Relaxed point defects in Sc2MoSi2 (C2/m)

Each is one defect in a periodic cell, named by the atoms that it adds and removes. Nearby atoms may have rearranged, and its site needn't be the most stable one. Unless it was free, the lattice is the bulk crystal's, which may come from another functional.

One Sc vacancy (Mo10Sc19Si20), relaxed in r2SCAN:
49
Lattice="-4.8361 0 8.5692 6.1882 0 8.7651 5.5121 9.3875 0.098" pbc="T T T"
Si 4.833 7.586 1.131
Sc 3.816 5.625 2.78
Mo 0.613 1.867 3.243
Mo 6.125 7.521 3.341
Si 2.044 0 3.82
Si 2.019 3.762 3.862
Si -1.354 1.871 4.791
Si 4.148 3.745 4.883
Si 4.158 7.516 4.889
Mo 0.076 0 5.396
Mo 0.047 3.78 5.44
Mo 5.559 5.608 5.538
Sc -3.127 0 5.878
Sc 2.369 1.87 5.976
Sc 2.38 5.655 5.967
Sc 7.881 7.518 6.074
Si 1.323 0 7.666
Sc 4.736 0 7.747
Sc -0.795 1.883 7.655
Si 1.339 3.763 7.672
Sc -0.789 5.663 7.686
Si 1.336 7.509 7.697
Sc 4.723 3.724 7.784
Si 6.851 5.624 7.77
Sc 4.718 7.505 7.753
Sc -3.368 0 9.582
Si 0.012 0 9.65
Sc 2.148 1.863 9.669
Si 0.024 3.753 9.662
Sc 2.136 5.638 9.678
Si 5.509 1.802 9.798
Sc 7.648 3.749 9.776
Si 5.536 5.635 9.76
Sc 7.66 7.525 9.767
Sc -1.036 1.875 11.348
Sc 4.492 3.763 11.447
Sc 4.476 7.513 11.446
Mo 1.247 0 11.901
Mo 1.322 3.709 11.9
Mo 6.834 5.679 11.998
Si 2.737 1.802 12.517
Si 2.695 5.626 12.529
Si 8.249 7.585 12.615
Si -0.697 0 13.48
Si 4.824 5.642 13.55
Mo 0.724 1.879 14.117
Mo 6.236 7.509 14.215
Sc 3.056 3.733 14.635
Si 2.012 1.878 16.364

One Mo vacancy (Mo9Sc20Si20, net moment 0.9 μB), relaxed in r2SCAN:
49
Lattice="-4.8361 0 8.5692 6.1882 0 8.7651 5.5121 9.3875 0.098" pbc="T T T"
Si 4.829 7.516 1.085
Sc 3.831 5.634 2.82
Mo 0.634 1.941 3.205
Mo 6.146 7.447 3.303
Si 1.971 0 3.748
Si 2.039 3.791 3.855
Si -1.208 1.769 4.889
Si 4.134 3.72 4.903
Si 4.304 7.619 4.987
Mo 0.05 3.826 5.419
Mo 5.562 5.562 5.517
Sc -3.13 0 5.903
Sc 2.25 1.869 5.927
Sc 2.433 5.687 5.985
Sc 7.762 7.518 6.025
Sc -0.766 1.907 7.67
Si 1.346 3.783 7.658
Sc -0.805 5.648 7.661
Si 1.302 7.518 7.673
Si 1.492 0 7.762
Sc 4.665 0 7.751
Sc 4.707 3.739 7.759
Si 6.858 5.604 7.756
Sc 4.746 7.48 7.768
Sc -3.345 0 9.517
Si 0.032 0 9.64
Sc 2.168 1.89 9.707
Si 0.029 3.762 9.65
Sc 2.151 5.636 9.668
Si 5.541 5.625 9.748
Si 5.505 1.871 9.752
Sc 7.663 3.752 9.766
Sc 7.68 7.498 9.805
Sc -1.015 1.877 11.331
Sc 4.497 7.51 11.429
Sc 4.587 0 11.544
Sc 4.507 3.753 11.487
Mo 1.277 0 11.933
Mo 1.305 3.709 11.901
Mo 6.817 5.678 11.999
Si 2.715 5.596 12.523
Si 2.767 1.849 12.56
Si 8.279 7.538 12.658
Si -0.777 0 13.491
Si 4.81 5.668 13.57
Mo 0.715 1.841 14.086
Mo 6.228 7.547 14.184
Sc 3.109 3.701 14.652
Si 1.978 1.869 16.34

One Si vacancy (Mo10Sc20Si19, net moment 0.2 μB), relaxed in r2SCAN:
49
Lattice="-4.8361 0 8.5692 6.1882 0 8.7651 5.5121 9.3875 0.098" pbc="T T T"
Si 4.783 7.485 1.088
Sc 3.813 5.615 2.8
Mo 0.611 1.879 3.218
Mo 6.123 7.509 3.316
Si 2.009 0 3.869
Si 2.02 3.757 3.873
Si -1.352 1.865 4.815
Si 4.158 3.755 4.889
Si 4.16 7.522 4.913
Mo 0.066 0 5.488
Mo 0.048 3.745 5.453
Mo 5.56 5.642 5.551
Sc -3.139 0 5.923
Sc 2.384 1.865 5.978
Sc 2.371 5.644 5.981
Sc 7.896 7.522 6.076
Si 1.46 0 7.741
Sc 4.677 0 7.74
Sc -0.735 1.817 7.691
Si 1.348 3.757 7.669
Sc -0.805 5.6 7.661
Si 1.28 7.504 7.667
Sc 4.707 3.787 7.759
Si 6.86 5.631 7.767
Sc 4.778 7.57 7.789
Sc -3.518 0 9.559
Sc 2.223 1.884 9.664
Si 0.014 3.7 9.657
Sc 2.127 5.637 9.656
Si 5.459 1.903 9.755
Sc 7.639 3.751 9.754
Si 5.527 5.688 9.755
Sc 7.735 7.504 9.762
Sc -1.031 1.848 11.36
Sc 4.492 0 11.468
Sc 4.489 3.772 11.467
Sc 4.481 7.54 11.458
Mo 1.316 0 11.854
Mo 1.306 3.726 11.885
Mo 6.818 5.662 11.983
Si 2.696 5.631 12.541
Si 2.714 1.861 12.55
Si 8.226 7.527 12.648
Si -0.683 0 13.407
Si 4.834 5.633 13.556
Mo 0.715 1.861 14.096
Mo 6.227 7.526 14.194
Sc 3.047 3.743 14.648
Si 1.956 1.883 16.334
